Relaxed structures from a DFT study of O on Te's site beside a vacancy of Te across the layer in free-standing monolayer 2H-MoTe2

They can include metastable forms and reference structures, such as a clean host or a free molecule. Learned potentials proposed many of the starting structures, and made any amorphous part.

A slab (Mo36OTe70, charge +2), relaxed in r2SCAN+rVV10:
107
Lattice="21.2375 0 0 -10.6187 18.3922 0 0 0 20" pbc="T T F"
Te 10.618 2.05 8.212
Te 3.47 2.074 8.208
Te 7.067 2.052 8.199
Te 14.17 2.053 8.195
Te 17.769 2.074 8.205
Te -1.76 5.035 8.204
Te 1.761 5.034 8.206
Te 5.318 5.115 8.209
Te 8.852 5.111 8.198
Te 12.384 5.112 8.197
Te 15.919 5.115 8.208
Te 0 8.122 8.22
Te -3.541 8.162 8.195
Te 3.54 8.162 8.196
Te 7.082 8.178 8.198
Te 10.618 8.176 8.206
Te 14.155 8.179 8.196
Te -5.315 11.239 8.212
Te -1.772 11.226 8.211
Te 1.771 11.226 8.211
Te 5.314 11.239 8.212
Te 8.848 11.238 8.198
Te 12.389 11.238 8.198
Te -7.093 14.313 8.198
Te -3.555 14.314 8.212
Te -0.001 14.307 8.217
Te 3.553 14.313 8.211
Te 7.092 14.313 8.197
Te 10.618 14.297 8.21
Te -8.909 17.419 8.21
Te -5.356 17.398 8.224
Te -1.783 17.381 8.212
Te 1.782 17.38 8.211
Te 5.356 17.399 8.222
Te 8.911 17.418 8.208
Mo 7.055 0.025 10.004
Mo 10.618 0.005 10.004
Mo 14.181 0.026 10.002
Mo 0 0.112 9.994
Mo 3.456 0.051 10.009
Mo 17.783 0.051 10.006
Mo -1.676 3.014 9.991
Mo 1.675 3.012 9.992
Mo 5.282 3.06 9.994
Mo 8.833 3.075 10.002
Mo 12.405 3.075 10
Mo 15.954 3.058 9.991
Mo -0.001 6.034 10.005
Mo -3.519 6.113 9.991
Mo 3.521 6.114 9.992
Mo 7.09 6.138 9.999
Mo 10.618 6.128 10
Mo 14.147 6.139 9.997
Mo -1.779 9.166 10.001
Mo 1.778 9.165 10.001
Mo 5.308 9.18 10.001
Mo 8.845 9.2 10
Mo 12.392 9.2 10
Mo 15.928 9.179 10
Mo 0 12.248 10.005
Mo 10.618 12.25 9.999
Mo -3.543 12.261 10.004
Mo 3.542 12.261 10.003
Mo 7.095 12.274 10.001
Mo 14.142 12.273 10.002
Mo -5.343 15.337 10.004
Mo -1.783 15.336 10.006
Mo 1.782 15.336 10.005
Mo 5.342 15.336 10.002
Mo -8.856 15.355 9.995
Mo 8.855 15.355 9.994
O -0.002 2.047 10.407
Te 3.46 2.085 11.792
Te 7.061 2.058 11.804
Te 10.619 2.052 11.791
Te 14.177 2.058 11.802
Te 17.777 2.085 11.79
Te -1.764 5.024 11.789
Te 1.764 5.024 11.789
Te 5.313 5.114 11.781
Te 8.851 5.113 11.802
Te 12.387 5.113 11.801
Te 15.924 5.112 11.778
Te -0.001 8.126 11.783
Te -3.542 8.154 11.802
Te 3.54 8.155 11.803
Te 7.082 8.176 11.802
Te 10.619 8.176 11.793
Te 14.155 8.175 11.801
Te -5.316 11.237 11.791
Te -1.773 11.223 11.796
Te 1.772 11.223 11.796
Te 5.315 11.238 11.792
Te 8.85 11.238 11.802
Te 12.387 11.238 11.802
Te -7.1 14.315 11.805
Te -3.556 14.312 11.797
Te 0 14.306 11.794
Te 3.556 14.313 11.796
Te 7.098 14.316 11.804
Te 10.618 14.302 11.781
Te -8.923 17.421 11.792
Te -5.352 17.396 11.787
Te -1.783 17.383 11.797
Te 1.784 17.383 11.796
Te 5.352 17.397 11.784
Te 8.922 17.421 11.791

A slab (Mo36OTe70), relaxed in r2SCAN+rVV10:
107
Lattice="21.2375 0 0 -10.6187 18.3922 0 0 0 20" pbc="T T F"
Te 10.62 2.049 8.215
Te 3.382 2.055 8.216
Te 7.027 2.052 8.218
Te 14.213 2.052 8.217
Te 17.859 2.056 8.217
Te -1.7 4.966 8.214
Te 1.703 4.965 8.214
Te 5.281 5.092 8.199
Te 8.84 5.105 8.209
Te 12.399 5.105 8.209
Te 15.959 5.092 8.199
Te -3.52 8.125 8.215
Te 0 8.115 8.212
Te 3.521 8.125 8.216
Te 7.072 8.168 8.209
Te 10.62 8.175 8.205
Te 14.167 8.169 8.208
Te -5.313 11.239 8.214
Te -1.77 11.223 8.217
Te 1.772 11.222 8.217
Te 5.315 11.239 8.214
Te 8.851 11.251 8.21
Te 12.388 11.252 8.21
Te -7.112 14.349 8.219
Te -3.556 14.315 8.219
Te 0.001 14.307 8.216
Te 3.558 14.315 8.218
Te 7.114 14.348 8.218
Te 10.619 14.341 8.202
Te -5.36 17.401 8.216
Te -1.785 17.382 8.219
Te 1.787 17.381 8.219
Te 5.363 17.401 8.216
Te -8.938 17.503 8.218
Te 8.941 17.502 8.218
Mo 3.475 0.039 10.014
Mo 7.044 0.01 10.005
Mo 10.62 0.007 10.005
Mo 14.195 0.01 10.005
Mo 17.766 0.039 10.013
Mo 0.001 0.35 9.987
Mo -1.466 2.893 9.985
Mo 1.469 2.892 9.984
Mo 5.228 3.071 10.002
Mo 8.829 3.065 10.002
Mo 12.411 3.066 10.002
Mo 16.012 3.07 10.002
Mo 0.001 6.055 10.01
Mo 3.504 6.059 10
Mo 7.059 6.119 9.999
Mo 10.62 6.131 10
Mo 14.18 6.119 9.999
Mo 17.736 6.059 10
Mo -5.297 9.179 10.001
Mo -1.759 9.161 10.002
Mo 1.76 9.161 10.002
Mo 5.299 9.179 10.001
Mo 8.85 9.197 10
Mo 12.389 9.197 10
Mo -7.088 12.281 10.003
Mo -3.545 12.259 10.004
Mo 0.001 12.254 10.005
Mo 3.546 12.259 10.004
Mo 7.09 12.281 10.002
Mo 10.619 12.287 10.001
Mo -1.776 15.332 10.007
Mo 1.778 15.332 10.006
Mo -5.335 15.355 10.006
Mo 5.337 15.354 10.005
Mo 8.894 15.396 10.004
Mo 12.344 15.396 10.004
O 0.001 2.046 11.104
Te 3.382 2.075 11.788
Te 7.028 2.057 11.788
Te 10.62 2.051 11.791
Te 14.212 2.057 11.788
Te 17.858 2.075 11.789
Te -1.715 4.96 11.787
Te 1.718 4.959 11.786
Te 5.281 5.094 11.799
Te 8.84 5.108 11.792
Te 12.4 5.108 11.792
Te 15.959 5.094 11.797
Te -3.523 8.124 11.786
Te 0 8.122 11.796
Te 3.524 8.124 11.786
Te 7.073 8.167 11.791
Te 10.62 8.175 11.795
Te 14.166 8.167 11.791
Te -5.314 11.236 11.791
Te -1.771 11.22 11.791
Te 1.773 11.22 11.791
Te 5.316 11.236 11.791
Te 8.853 11.25 11.792
Te 12.386 11.25 11.793
Te -7.115 14.345 11.789
Te -3.557 14.313 11.793
Te 0.001 14.305 11.796
Te 3.558 14.313 11.793
Te 7.116 14.345 11.789
Te 10.619 14.339 11.801
Te -5.354 17.398 11.8
Te -1.784 17.383 11.793
Te 1.787 17.383 11.793
Te 5.357 17.398 11.799
Te -8.953 17.494 11.79
Te 8.955 17.493 11.79

A slab (Mo36OTe70, net moment 2 μB), relaxed in r2SCAN+rVV10:
107
Lattice="21.2375 0 0 -10.6187 18.3922 0 0 0 20" pbc="T T F"
Te 3.447 2.05 8.192
Te 7.047 2.049 8.202
Te 10.618 2.046 8.199
Te 14.191 2.049 8.2
Te 17.791 2.051 8.19
Te -1.733 4.972 8.228
Te 1.734 4.971 8.23
Te 5.289 5.094 8.202
Te 8.843 5.105 8.192
Te 12.394 5.105 8.191
Te 15.949 5.095 8.2
Te -3.525 8.133 8.2
Te 0 8.121 8.202
Te 3.525 8.132 8.201
Te 7.072 8.168 8.192
Te 10.619 8.175 8.189
Te 14.166 8.169 8.191
Te -5.312 11.238 8.196
Te -1.77 11.221 8.198
Te 1.77 11.22 8.198
Te 5.312 11.237 8.196
Te 8.849 11.248 8.185
Te 12.389 11.249 8.186
Te -7.101 14.34 8.192
Te -3.552 14.312 8.198
Te 0 14.303 8.198
Te 3.551 14.311 8.197
Te 7.102 14.339 8.191
Te 10.619 14.335 8.18
Te -5.348 17.395 8.203
Te -1.782 17.378 8.2
Te 1.781 17.378 8.199
Te 5.348 17.394 8.201
Te -8.92 17.487 8.207
Te 8.923 17.486 8.207
Mo 3.496 0.041 10.003
Mo 7.058 0.008 9.992
Mo 10.619 0.002 9.989
Mo 14.18 0.008 9.99
Mo 17.742 0.04 10
Mo 0.001 0.283 9.973
Mo -1.65 2.922 10.023
Mo 1.648 2.92 10.023
Mo 5.259 3.055 9.994
Mo 8.836 3.067 9.989
Mo 12.402 3.067 9.987
Mo 15.978 3.055 9.992
Mo -3.514 6.083 9.996
Mo 0 6.067 9.999
Mo 3.514 6.083 9.998
Mo 7.073 6.123 9.988
Mo 10.619 6.129 9.984
Mo 14.165 6.123 9.986
Mo -5.301 9.182 9.985
Mo -1.764 9.167 9.991
Mo 1.765 9.167 9.991
Mo 5.301 9.182 9.986
Mo 8.847 9.2 9.981
Mo 12.391 9.2 9.98
Mo -7.09 12.282 9.981
Mo -3.542 12.26 9.986
Mo 0 12.252 9.987
Mo 3.542 12.26 9.985
Mo 7.091 12.281 9.98
Mo 10.619 12.28 9.976
Mo -5.33 15.345 9.987
Mo -1.776 15.33 9.988
Mo 1.776 15.33 9.988
Mo 5.33 15.345 9.986
Mo -8.879 15.384 9.976
Mo 8.879 15.384 9.975
O -0.001 2.075 10.831
Te 7.054 2.05 11.783
Te 10.619 2.047 11.778
Te 14.184 2.049 11.781
Te 3.466 2.059 11.82
Te 17.771 2.058 11.819
Te -1.733 5.013 11.802
Te 1.733 5.012 11.802
Te 5.297 5.099 11.784
Te 8.846 5.109 11.781
Te 12.392 5.108 11.78
Te 15.94 5.098 11.782
Te -3.53 8.142 11.78
Te 0 8.129 11.784
Te 3.53 8.142 11.782
Te 7.077 8.173 11.777
Te 10.619 8.178 11.773
Te 14.161 8.172 11.776
Te -5.316 11.24 11.771
Te -1.772 11.224 11.777
Te 1.772 11.225 11.777
Te 5.317 11.241 11.771
Te 8.853 11.251 11.772
Te 12.385 11.251 11.772
Te -7.11 14.338 11.772
Te -3.553 14.309 11.777
Te 0 14.303 11.777
Te 3.554 14.31 11.776
Te 7.11 14.338 11.771
Te 10.618 14.332 11.769
Te -5.339 17.387 11.785
Te -1.779 17.376 11.78
Te 1.78 17.376 11.779
Te 5.34 17.387 11.783
Te -8.934 17.471 11.761
Te 8.934 17.471 11.76

A slab (Mo36OTe70, net moment 4 μB), relaxed in r2SCAN+rVV10:
107
Lattice="21.2375 0 0 -10.6187 18.3922 0 0 0 20" pbc="T T F"
Te 3.452 2.047 8.169
Te 7.047 2.049 8.198
Te 10.621 2.046 8.185
Te 14.194 2.05 8.198
Te 17.792 2.052 8.169
Te -1.727 4.994 8.222
Te 1.727 4.986 8.233
Te 5.289 5.096 8.185
Te 8.844 5.111 8.186
Te 12.395 5.111 8.184
Te 15.949 5.098 8.182
Te -3.526 8.138 8.202
Te 0.002 8.149 8.186
Te 3.529 8.136 8.203
Te 7.074 8.173 8.191
Te 10.62 8.181 8.184
Te 14.165 8.174 8.19
Te -5.311 11.24 8.191
Te -1.769 11.225 8.195
Te 1.774 11.224 8.196
Te 5.315 11.24 8.192
Te 8.852 11.253 8.193
Te 12.388 11.252 8.191
Te -7.099 14.332 8.195
Te -3.547 14.306 8.193
Te 0.003 14.301 8.189
Te 3.554 14.307 8.195
Te 7.105 14.334 8.195
Te 10.621 14.34 8.203
Te -5.334 17.382 8.193
Te -1.774 17.373 8.187
Te 1.78 17.373 8.186
Te 5.341 17.383 8.192
Te -8.91 17.461 8.204
Te 8.925 17.468 8.214
Mo 3.516 0.037 9.986
Mo 10.622 0.002 9.977
Mo 17.724 0.044 9.985
Mo 0.018 0.162 10.023
Mo -1.692 2.942 10.028
Mo 1.696 2.92 10.031
Mo 5.249 3.069 9.981
Mo 8.843 3.069 9.977
Mo 12.398 3.07 9.977
Mo 15.994 3.073 9.98
Mo -0.004 6.113 9.992
Mo 3.523 6.077 9.992
Mo 7.065 6.121 9.981
Mo 10.62 6.137 9.978
Mo 14.174 6.121 9.979
Mo 17.717 6.076 9.989
Mo -5.301 9.189 9.983
Mo -1.755 9.17 9.988
Mo 1.76 9.169 9.989
Mo 5.304 9.189 9.985
Mo 8.851 9.199 9.982
Mo 12.389 9.199 9.981
Mo -7.082 12.275 9.985
Mo -3.541 12.256 9.984
Mo 0.002 12.256 9.984
Mo 3.546 12.256 9.985
Mo 7.085 12.277 9.986
Mo 10.622 12.278 9.986
Mo -5.321 15.336 9.986
Mo -1.769 15.327 9.981
Mo 1.774 15.328 9.981
Mo 5.329 15.34 9.986
Mo -8.858 15.378 9.991
Mo 8.863 15.378 9.992
Mo -3.551 18.389 9.981
Mo 3.558 18.389 9.981
O -0.005 2.08 10.736
Te 3.492 2.038 11.831
Te 7.054 2.049 11.762
Te 10.621 2.047 11.768
Te 17.752 2.043 11.829
Te 14.189 2.051 11.76
Te -1.731 5.032 11.802
Te 1.729 5.026 11.796
Te 5.299 5.094 11.785
Te 8.847 5.109 11.771
Te 12.393 5.109 11.771
Te 15.941 5.096 11.783
Te -3.53 8.141 11.772
Te 3.533 8.142 11.775
Te 0.001 8.151 11.795
Te 7.077 8.171 11.774
Te 10.62 8.178 11.776
Te 14.163 8.171 11.772
Te -5.311 11.239 11.776
Te -1.769 11.228 11.775
Te 1.773 11.228 11.775
Te 5.315 11.24 11.778
Te 8.852 11.249 11.777
Te 12.389 11.248 11.777
Te -7.093 14.328 11.779
Te -3.543 14.307 11.773
Te 0.003 14.304 11.775
Te 3.55 14.309 11.773
Te 7.099 14.33 11.781
Te 10.621 14.334 11.778
Te -8.881 17.446 11.802
Te -5.329 17.384 11.776
Te -1.772 17.374 11.772
Te 1.778 17.375 11.772
Te 5.336 17.387 11.777
Te 8.894 17.454 11.795

A slab (Mo36OTe70, charge +1, net moment 1 μB), relaxed in r2SCAN+rVV10:
107
Lattice="21.2375 0 0 -10.6187 18.3922 0 0 0 20" pbc="T T F"
Te 10.62 2.048 8.204
Te 14.177 2.05 8.189
Te 3.481 2.069 8.163
Te 7.063 2.051 8.192
Te 17.778 2.063 8.202
Te -1.748 5.007 8.205
Te 1.761 5.046 8.163
Te 5.292 5.1 8.222
Te 8.841 5.107 8.19
Te 12.383 5.108 8.187
Te 15.925 5.11 8.196
Te 0.001 8.128 8.21
Te -3.537 8.153 8.179
Te 3.537 8.157 8.192
Te 7.073 8.171 8.19
Te 10.613 8.172 8.197
Te 14.154 8.174 8.182
Te -5.315 11.238 8.198
Te -1.769 11.227 8.192
Te 1.773 11.229 8.196
Te 5.313 11.24 8.204
Te 8.844 11.238 8.187
Te 12.386 11.239 8.182
Te -7.097 14.321 8.179
Te -3.551 14.313 8.192
Te 0.003 14.308 8.204
Te 3.555 14.314 8.201
Te 7.093 14.321 8.189
Te 10.617 14.305 8.195
Te -8.926 17.443 8.206
Te -5.349 17.396 8.21
Te -1.778 17.38 8.196
Te 1.784 17.381 8.201
Te 5.35 17.395 8.211
Te 8.905 17.434 8.203
Mo 7.068 0.019 9.991
Mo 10.621 0 9.992
Mo 14.181 0.02 9.994
Mo 17.762 0.039 10.001
Mo 3.467 0.057 9.987
Mo -0.017 0.159 9.989
Mo -1.648 2.976 9.992
Mo 5.276 3.032 9.994
Mo 1.793 3.08 10.006
Mo 8.834 3.071 9.992
Mo 12.408 3.072 9.989
Mo 15.958 3.06 9.982
Mo 0.012 6.04 9.987
Mo -3.518 6.108 9.978
Mo 3.491 6.119 9.994
Mo 7.083 6.135 9.992
Mo 10.614 6.122 9.988
Mo 14.148 6.136 9.983
Mo -1.782 9.171 9.983
Mo 1.78 9.178 9.99
Mo 5.306 9.182 9.992
Mo 8.838 9.199 9.988
Mo 12.393 9.2 9.983
Mo 15.931 9.174 9.981
Mo 0.001 12.249 9.988
Mo -3.539 12.263 9.983
Mo 3.54 12.265 9.992
Mo 7.094 12.278 9.99
Mo 10.617 12.253 9.983
Mo 14.139 12.277 9.981
Mo -5.338 15.331 9.984
Mo -1.781 15.335 9.988
Mo 1.784 15.336 9.993
Mo 5.338 15.339 9.994
Mo -8.859 15.36 9.978
Mo 8.859 15.359 9.983
O 0.061 2.084 10.383
Te 7.066 2.048 11.793
Te 10.622 2.049 11.778
Te 3.491 2.053 11.837
Te 14.181 2.057 11.791
Te 17.78 2.082 11.778
Te -1.749 5.021 11.766
Te 1.751 5.063 11.837
Te 5.295 5.102 11.767
Te 8.845 5.109 11.791
Te 12.387 5.112 11.786
Te 15.928 5.114 11.765
Te -3.538 8.15 11.783
Te -0.003 8.127 11.763
Te 3.536 8.161 11.793
Te 7.076 8.173 11.791
Te 10.617 8.175 11.775
Te 14.156 8.175 11.782
Te -5.316 11.237 11.766
Te -1.774 11.225 11.777
Te 1.77 11.229 11.784
Te 5.315 11.241 11.778
Te 8.85 11.239 11.786
Te 12.387 11.24 11.782
Te -7.101 14.321 11.783
Te -3.555 14.311 11.777
Te -0.001 14.305 11.776
Te 3.555 14.312 11.785
Te 7.101 14.321 11.791
Te 10.622 14.306 11.766
Te -8.918 17.436 11.764
Te -5.351 17.393 11.763
Te -1.779 17.377 11.784
Te 1.783 17.381 11.785
Te 5.345 17.392 11.783
Te 8.925 17.429 11.776

A slab (Mo36OTe70, charge +1, net moment 1 μB), relaxed in r2SCAN+rVV10:
107
Lattice="21.2375 0 0 -10.6187 18.3922 0 0 0 20" pbc="T T F"
Te 10.62 2.049 8.215
Te 3.419 2.063 8.217
Te 7.044 2.052 8.212
Te 14.196 2.052 8.209
Te 17.822 2.063 8.216
Te -1.723 4.996 8.215
Te 1.728 4.996 8.216
Te 5.296 5.101 8.202
Te 8.846 5.108 8.204
Te 12.394 5.108 8.204
Te 15.945 5.101 8.201
Te -3.527 8.141 8.208
Te 0.002 8.117 8.218
Te 3.53 8.141 8.209
Te 7.077 8.172 8.205
Te 10.62 8.176 8.205
Te 14.163 8.173 8.204
Te -5.312 11.239 8.215
Te -1.769 11.224 8.216
Te 1.773 11.224 8.217
Te 5.316 11.239 8.215
Te 8.851 11.246 8.205
Te 12.389 11.246 8.205
Te -7.102 14.334 8.211
Te -3.554 14.315 8.218
Te 0.002 14.307 8.219
Te 3.558 14.315 8.218
Te 7.106 14.334 8.211
Te 10.62 14.324 8.205
Te -5.36 17.401 8.221
Te -1.783 17.382 8.218
Te 1.787 17.381 8.217
Te 5.364 17.402 8.221
Te -8.924 17.467 8.219
Te 8.929 17.467 8.218
Mo 3.467 0.045 10.017
Mo 7.049 0.016 10.007
Mo 10.621 0.007 10.006
Mo 14.191 0.018 10.006
Mo 17.776 0.045 10.017
Mo 0.002 0.238 10
Mo -1.563 2.949 9.997
Mo 1.566 2.948 9.997
Mo 5.25 3.067 9.999
Mo 8.832 3.071 10.003
Mo 12.41 3.071 10.002
Mo 15.99 3.065 9.998
Mo 0.002 6.046 10.014
Mo -3.507 6.081 9.996
Mo 3.512 6.081 9.998
Mo 7.071 6.126 9.999
Mo 10.62 6.131 10
Mo 14.169 6.127 9.998
Mo -5.301 9.179 10.001
Mo -1.766 9.162 10.004
Mo 1.769 9.162 10.004
Mo 5.304 9.179 10.002
Mo 8.85 9.198 10.001
Mo 12.391 9.198 10
Mo -7.09 12.278 10.003
Mo -3.543 12.26 10.006
Mo 0.002 12.251 10.007
Mo 3.546 12.26 10.006
Mo 7.094 12.278 10.003
Mo 10.62 12.273 10.001
Mo -5.338 15.348 10.007
Mo -1.778 15.334 10.008
Mo 1.782 15.334 10.008
Mo 5.341 15.347 10.006
Mo -8.876 15.379 10.001
Mo 8.88 15.38 10.001
O 0.001 2.045 10.865
Te 3.422 2.078 11.795
Te 7.043 2.058 11.795
Te 10.621 2.053 11.792
Te 14.198 2.058 11.795
Te 17.818 2.078 11.795
Te -1.737 4.994 11.793
Te 1.74 4.993 11.792
Te 5.296 5.102 11.793
Te 8.846 5.111 11.797
Te 12.396 5.111 11.796
Te 15.945 5.102 11.79
Te -3.53 8.137 11.794
Te 0.001 8.127 11.795
Te 3.533 8.137 11.795
Te 7.078 8.171 11.796
Te 10.621 8.175 11.796
Te 14.163 8.17 11.796
Te -5.314 11.236 11.792
Te -1.771 11.222 11.795
Te 1.774 11.222 11.795
Te 5.318 11.237 11.793
Te 8.854 11.244 11.798
Te 12.388 11.244 11.797
Te -7.107 14.331 11.797
Te -3.556 14.313 11.796
Te 0.002 14.306 11.797
Te 3.559 14.313 11.796
Te 7.11 14.332 11.797
Te 10.62 14.322 11.794
Te -5.35 17.396 11.799
Te -1.782 17.384 11.797
Te 1.786 17.384 11.796
Te 5.354 17.397 11.797
Te -8.933 17.457 11.796
Te 8.938 17.457 11.797

A slab (Mo36OTe70, charge +2), relaxed in HSE06:
107
Lattice="21.0747 0 0 -10.5374 18.2512 0 0 0 20" pbc="T T F"
Te 7.015 2.036 8.201
Te 10.538 2.033 8.224
Te 14.06 2.036 8.204
Te 3.452 2.058 8.206
Te 17.623 2.058 8.208
Te -1.753 5.002 8.208
Te 1.752 5.002 8.207
Te 5.281 5.077 8.217
Te 8.786 5.072 8.203
Te 12.29 5.072 8.205
Te 15.794 5.076 8.219
Te -3.514 8.099 8.203
Te 0 8.061 8.232
Te 3.514 8.1 8.202
Te 7.028 8.115 8.203
Te 10.538 8.112 8.217
Te 14.047 8.115 8.205
Te -1.757 11.139 8.219
Te 1.757 11.14 8.219
Te 8.78 11.15 8.204
Te 12.295 11.149 8.204
Te -5.273 11.151 8.224
Te 5.273 11.152 8.224
Te -7.036 14.2 8.201
Te -3.525 14.201 8.218
Te 0 14.195 8.228
Te 3.525 14.202 8.219
Te 7.036 14.201 8.202
Te 10.537 14.182 8.217
Te -1.767 17.246 8.218
Te 1.768 17.246 8.219
Te -8.838 17.275 8.207
Te -5.311 17.262 8.23
Te 5.311 17.263 8.233
Te 8.838 17.275 8.208
Mo 7.006 0.025 10.002
Mo 10.537 0.001 10.005
Mo 14.069 0.026 10.004
Mo 0 0.097 9.987
Mo 3.425 0.051 10.001
Mo 17.651 0.051 10.003
Mo -1.673 2.994 9.987
Mo 1.673 2.993 9.987
Mo 5.245 3.033 9.991
Mo 15.83 3.033 9.994
Mo 8.762 3.052 10.001
Mo 12.313 3.052 10.003
Mo 0 5.982 10.003
Mo -3.492 6.067 9.994
Mo 3.493 6.068 9.992
Mo 7.039 6.092 9.998
Mo 10.537 6.076 10.001
Mo 14.035 6.093 10
Mo -1.768 9.096 10.004
Mo 1.768 9.097 10.003
Mo 5.268 9.104 10.001
Mo 8.774 9.13 10
Mo 12.301 9.13 10.001
Mo 15.807 9.104 10.002
Mo -3.512 12.168 10.005
Mo 0 12.15 10.007
Mo 3.513 12.168 10.005
Mo 7.043 12.18 10.001
Mo 10.538 12.151 9.998
Mo 14.032 12.18 10.001
Mo -8.785 15.234 9.991
Mo -5.3 15.214 10.002
Mo -1.771 15.218 10.006
Mo 1.771 15.218 10.007
Mo 5.3 15.213 10.003
Mo 8.785 15.234 9.992
O 0.001 2.028 10.35
Te 7.007 2.041 11.797
Te 10.537 2.036 11.782
Te 14.066 2.041 11.799
Te 3.441 2.068 11.781
Te 17.635 2.068 11.783
Te -1.754 4.986 11.783
Te 1.756 4.987 11.781
Te 5.276 5.074 11.77
Te 8.783 5.073 11.796
Te 12.291 5.074 11.797
Te 15.799 5.074 11.773
Te -3.515 8.091 11.799
Te 0 8.061 11.774
Te 3.515 8.09 11.797
Te 7.029 8.112 11.796
Te 10.537 8.112 11.783
Te 14.046 8.113 11.797
Te -1.759 11.137 11.792
Te 1.759 11.137 11.792
Te 5.276 11.15 11.782
Te -5.276 11.15 11.782
Te 8.783 11.15 11.796
Te 12.292 11.151 11.796
Te -7.044 14.205 11.797
Te -3.529 14.202 11.791
Te 0 14.196 11.785
Te 3.529 14.201 11.792
Te 7.044 14.204 11.798
Te 10.538 14.188 11.77
Te -1.77 17.249 11.791
Te 1.769 17.249 11.792
Te -8.852 17.28 11.781
Te -5.312 17.263 11.772
Te 5.312 17.262 11.774
Te 8.853 17.28 11.782

A slab (Mo36OTe70, charge +1, net moment 1 μB), relaxed in HSE06:
107
Lattice="21.0747 0 0 -10.5374 18.2512 0 0 0 20" pbc="T T F"
Te 3.394 2.045 8.227
Te 6.989 2.036 8.218
Te 10.538 2.033 8.221
Te 14.087 2.036 8.218
Te 17.682 2.046 8.228
Te -1.711 4.96 8.228
Te 1.714 4.958 8.228
Te 5.255 5.062 8.208
Te 8.777 5.068 8.208
Te 12.299 5.068 8.208
Te 15.822 5.062 8.209
Te -3.499 8.077 8.218
Te 0.001 8.053 8.231
Te 3.501 8.077 8.218
Te 7.021 8.109 8.208
Te 10.538 8.113 8.207
Te 14.055 8.109 8.208
Te -1.756 11.137 8.225
Te 1.758 11.137 8.225
Te -5.271 11.152 8.221
Te 5.273 11.152 8.221
Te 8.782 11.16 8.208
Te 12.294 11.16 8.208
Te -7.048 14.225 8.217
Te -3.527 14.205 8.224
Te 0.001 14.196 8.226
Te 3.529 14.205 8.225
Te 7.051 14.225 8.218
Te 10.538 14.213 8.208
Te -1.77 17.247 8.224
Te 1.772 17.247 8.225
Te -8.853 17.333 8.227
Te -5.318 17.267 8.229
Te 5.321 17.268 8.23
Te 8.858 17.332 8.227
Mo 3.441 0.043 10.02
Mo 6.996 0.015 10.006
Mo 10.538 0.006 10.005
Mo 14.081 0.016 10.007
Mo 17.638 0.043 10.021
Mo 0.002 0.234 10.003
Mo -1.554 2.927 10.002
Mo 1.556 2.924 10.003
Mo 5.211 3.046 10
Mo 8.763 3.048 10
Mo 12.314 3.047 10.001
Mo 15.865 3.045 10.001
Mo -3.484 6.033 10.001
Mo 0.001 5.999 10.021
Mo 3.487 6.033 10
Mo 7.018 6.079 9.996
Mo 10.538 6.083 9.996
Mo 14.059 6.08 9.997
Mo -1.753 9.092 10.007
Mo 1.755 9.092 10.007
Mo 5.264 9.107 10.001
Mo 8.781 9.127 9.996
Mo 12.296 9.127 9.996
Mo 15.813 9.107 10.001
Mo -3.516 12.166 10.005
Mo 0.001 12.157 10.008
Mo 3.518 12.166 10.005
Mo 7.04 12.183 10
Mo 10.538 12.178 9.996
Mo 14.037 12.183 10
Mo -5.296 15.229 10.006
Mo -1.765 15.216 10.008
Mo 1.767 15.216 10.008
Mo 5.298 15.229 10.007
Mo -8.812 15.259 10
Mo 8.814 15.259 10
O 0.001 2.028 10.866
Te 6.99 2.042 11.787
Te 10.538 2.038 11.783
Te 14.086 2.042 11.789
Te 3.402 2.062 11.791
Te 17.675 2.063 11.791
Te -1.729 4.957 11.791
Te 1.731 4.955 11.79
Te 5.26 5.064 11.787
Te 8.778 5.072 11.786
Te 12.298 5.073 11.787
Te 15.817 5.065 11.787
Te -3.506 8.076 11.789
Te 0.001 8.067 11.793
Te 3.508 8.075 11.788
Te 7.026 8.108 11.786
Te 10.538 8.113 11.783
Te 14.051 8.108 11.787
Te -1.759 11.137 11.79
Te 1.761 11.137 11.79
Te -5.276 11.15 11.783
Te 5.278 11.15 11.783
Te 8.786 11.157 11.786
Te 12.291 11.157 11.786
Te -7.054 14.22 11.788
Te -3.528 14.202 11.789
Te 0.001 14.196 11.79
Te 3.53 14.202 11.79
Te 7.056 14.22 11.788
Te 10.538 14.208 11.786
Te -1.768 17.25 11.789
Te 1.77 17.25 11.789
Te -8.865 17.318 11.79
Te -5.306 17.26 11.792
Te 5.309 17.261 11.792
Te 8.869 17.318 11.79
